Relaxed surfaces of PbPNa (P63mc)

Miller indices refer to the conventional cell with roughly a = 4.0 Å, c = 11.5 Å. A slab's termination, or an adsorbate's site, needn't be the most stable one. Unless it was free, the lattice is the bulk crystal's, which may come from another functional.

A (0001) slab (2 Na, 2 P and 2 Pb atoms), relaxed in r2SCAN+rVV10 with the first 2 atoms held:
6
Lattice="4.0528 0 0 -2.0264 3.5098 0 0 0 23.4489" pbc="T T F"
Pb 0 0 10.451
Na 2.026 1.17 12.998
Na 0 2.34 7.563
P 2.026 1.17 9.03
P 0 2.34 14.446
Pb 0 0 15.871

A (10-10) slab (10 Na, 10 P and 10 Pb atoms), relaxed in r2SCAN+rVV10 with the first 16 atoms held:
30
Lattice="4.0528 0 0 0 11.176 0 0 0 32.369" pbc="T T F"
P 0 4.22 12.09
Na 0 8.143 12.09
Na 2.026 2.555 13.26
P 2.026 9.808 13.26
Pb 0 0.008 14.43
Pb 0 5.596 14.43
P 2.026 4.22 15.6
Na 2.026 8.143 15.6
Na 0 2.555 16.769
P 0 9.808 16.769
Pb 2.026 0.008 17.939
Pb 2.026 5.596 17.939
P 0 4.22 19.109
Na 0 8.143 19.109
Na 2.026 2.555 20.279
P 2.026 9.808 20.279
Pb 0 5.676 7.79
Na 2.026 8.543 8.485
P 2.026 4.173 8.606
Na 0 2.333 9.712
P 0 9.934 9.681
Pb 2.026 11.152 10.908
Pb 2.026 5.647 10.991
Pb 0 0.059 21.378
Pb 0 5.564 21.461
P 2.026 4.346 22.688
Na 2.026 7.921 22.657
P 0 9.761 23.763
Na 0 2.955 23.884
Pb 2.026 0.088 24.579

A (10-12) slab (10 Na, 10 P and 10 Pb atoms), relaxed in r2SCAN+rVV10 with the first 13 atoms held:
30
Lattice="4.0528 0 0 0 13.1976 0 0 0 30.6715" pbc="T T F"
P 2.026 5.194 12.258
Na 2.026 2.54 13.354
Pb 0 5.738 13.981
Pb 2.026 12.336 13.981
P 0 10.549 14.24
Na 2.026 8.517 14.345
P 0 3.327 15.23
Na 0 0.673 16.326
Pb 2.026 3.871 16.953
Pb 0 10.47 16.953
P 2.026 8.682 17.212
Na 0 6.65 17.317
P 2.026 1.461 18.203
Na 2.026 8.735 8.088
P 0 7.736 9.532
Na 0 4.983 10.306
Pb 0 1.058 10.468
P 2.026 12.73 11.229
Pb 2.026 7.807 11.327
Na 0 10.53 11.317
Pb 0 2.357 19.816
Na 2.026 12.251 19.851
Pb 2.026 8.673 19.989
Na 2.026 4.916 20.113
P 0 6.866 20.162
P 0 0.294 21.517
P 2.026 4.165 22.842
Pb 0 6.055 22.817
Pb 2.026 1.19 23.049
Na 0 3.302 24.551

A (10-13) slab (10 Na, 10 P and 10 Pb atoms), relaxed in r2SCAN+rVV10 with the first 17 atoms held:
30
Lattice="4.0528 0 0 2.0264 15.3548 0 0 0 30.1041" pbc="T T F"
P 2.026 3.127 11.958
Na 4.053 8.39 12.093
P 2.026 10.404 12.383
Na 2.026 0.311 12.519
Pb 4.053 12.208 12.476
Pb 4.053 3.327 13.753
P 4.053 0.721 14.512
Na 2.026 5.983 14.648
P 4.053 7.997 14.938
Pb 2.026 9.801 15.03
Na 2.026 13.259 15.074
Pb 2.026 0.92 16.308
P 4.053 13.669 17.067
Na 4.053 3.576 17.203
P 2.026 5.59 17.493
Pb 4.053 7.394 17.585
Na 4.053 10.853 17.628
Na 2.026 8.003 9.076
P 4.053 6.302 9.807
Na 4.053 3.526 10.036
Pb 2.026 5.893 11.589
Pb 2.026 14.013 18.869
Na 2.026 1.125 19.479
P 2.026 11.489 19.728
P 4.053 2.954 19.958
Pb 2.026 4.789 20.184
Pb 4.053 11.947 21.44
P 4.053 14.991 21.875
Pb 4.053 1.488 22.329
Na 2.026 13.742 23.328
